Relaxed structures: Pm-3m YbIn(110) on P-6m2 TaN(11-20)

3 cells of YbIn(110) on 4 of TaN(11-20), with [1-10] along [1-100]; the film is strained by +2.7% and −4.1% in the plane and −0.8% along its normal. The learned potential PET-MAD placed the film on the substrate, for up to three pairs of terminations. DFT then relaxed up to 6 Å on each side of the interface, with the rest of the substrate held and the rest of the film rigid, and the same atoms of each slab alone.

The interface (15 In, 32 N, 32 Ta and 15 Yb atoms), relaxed in r2SCAN+rVV10:
94
Lattice="0 5.0758 0 -11.5231 0 0 0 0 38.4" pbc="T T F"
N -10.078 0.935 7.43
N -7.197 0.935 7.43
N -4.316 0.935 7.43
N -1.435 0.935 7.43
Ta -11.519 2.41 7.386
Ta -8.638 2.41 7.386
Ta -5.757 2.41 7.386
Ta -2.876 2.41 7.386
Ta -11.518 0.008 8.711
Ta -8.637 0.008 8.711
Ta -5.756 0.008 8.711
Ta -2.876 0.008 8.711
N -10.081 3.382 8.734
N -7.2 3.382 8.734
N -4.32 3.382 8.734
N -1.439 3.382 8.734
N -10.083 0.844 10.244
N -7.202 0.844 10.244
N -4.322 0.844 10.244
N -1.441 0.844 10.244
Ta -11.52 2.537 10.227
Ta -8.64 2.537 10.227
Ta -5.759 2.537 10.227
Ta -2.878 2.537 10.227
Ta -11.521 0 11.679
Ta -8.641 0 11.679
Ta -5.76 0 11.679
Ta -2.879 0 11.679
N -10.083 3.395 11.684
N -7.203 3.395 11.684
N -4.322 3.395 11.684
N -1.441 3.395 11.684
N -10.082 0.852 13.148
N -7.202 0.854 13.147
N -4.32 0.856 13.147
N -1.438 0.855 13.147
Ta -11.522 2.543 13.161
Ta -8.642 2.543 13.161
Ta -5.761 2.545 13.157
Ta -2.88 2.545 13.156
Ta -8.641 0.005 14.612
Ta -5.761 0.011 14.609
Ta -2.88 0.011 14.609
Ta 0.001 0.005 14.612
N -10.082 3.378 14.621
N -7.201 3.383 14.612
N -4.321 3.387 14.61
N -1.44 3.383 14.612
N -10.082 0.863 16.079
N -7.203 0.86 16.081
N -4.321 0.852 16.093
N -1.438 0.86 16.081
Ta -8.638 2.545 16.136
Ta -0.003 2.545 16.136
Ta -5.757 2.562 16.116
Ta -2.884 2.562 16.115
N -10.083 3.474 17.437
N -7.163 3.473 17.424
N -1.479 3.472 17.424
N -4.319 3.444 17.487
Ta -11.517 5.01 17.491
Ta -8.647 5.01 17.491
Ta -5.758 5.047 17.501
Ta -2.883 5.048 17.501
Yb -6.247 2.554 19.349
Yb -2.413 2.556 19.345
Yb -10.089 2.482 19.471
In -7.932 0.082 20.188
In -4.325 0.113 20.164
In -0.729 0.084 20.184
In -4.327 2.535 22.2
In -8.089 2.521 22.271
In -0.57 2.522 22.268
Yb -10.092 5.069 22.511
Yb -6.19 5.067 22.688
Yb -2.465 5.067 22.689
In -8.169 0.05 25.131
In -4.328 0.05 25.131
In -0.487 0.05 25.131
Yb -10.09 2.588 25.131
Yb -6.249 2.588 25.131
Yb -2.408 2.588 25.131
Yb -10.089 0.048 27.718
Yb -6.248 0.048 27.718
Yb -2.407 0.048 27.718
In -8.167 2.585 28.17
In -4.326 2.585 28.17
In -0.485 2.585 28.17
In -8.172 0.056 30.351
In -4.331 0.056 30.351
In -0.49 0.056 30.351
Yb -10.089 2.593 30.897
Yb -6.248 2.593 30.897
Yb -2.407 2.593 30.897

The strained slab of Pm-3m YbIn(110) alone (15 In and 15 Yb atoms), relaxed in r2SCAN+rVV10:
30
Lattice="0 5.0758 0 -11.5231 0 0 0 0 25.6" pbc="T T F"
Yb -10.091 2.622 7.362
Yb -6.25 2.622 7.362
Yb -2.408 2.622 7.362
In -8.17 0.084 7.598
In -4.329 0.084 7.598
In -0.488 0.084 7.598
In -8.17 2.618 10.017
In -4.329 2.618 10.018
In -0.488 2.618 10.017
Yb -10.091 0.08 10.216
Yb -6.25 0.08 10.216
Yb -2.408 0.08 10.216
In -8.17 0.082 12.776
In -4.329 0.082 12.776
In -0.488 0.082 12.776
Yb -10.09 2.619 12.776
Yb -6.249 2.619 12.776
Yb -2.408 2.619 12.776
Yb -10.089 0.08 15.362
Yb -6.248 0.08 15.362
Yb -2.407 0.08 15.362
In -8.168 2.617 15.815
In -4.327 2.617 15.815
In -0.486 2.617 15.815
In -8.173 0.087 17.996
In -4.332 0.087 17.996
In -0.491 0.087 17.996
Yb -10.09 2.625 18.542
Yb -6.249 2.625 18.542
Yb -2.408 2.625 18.542
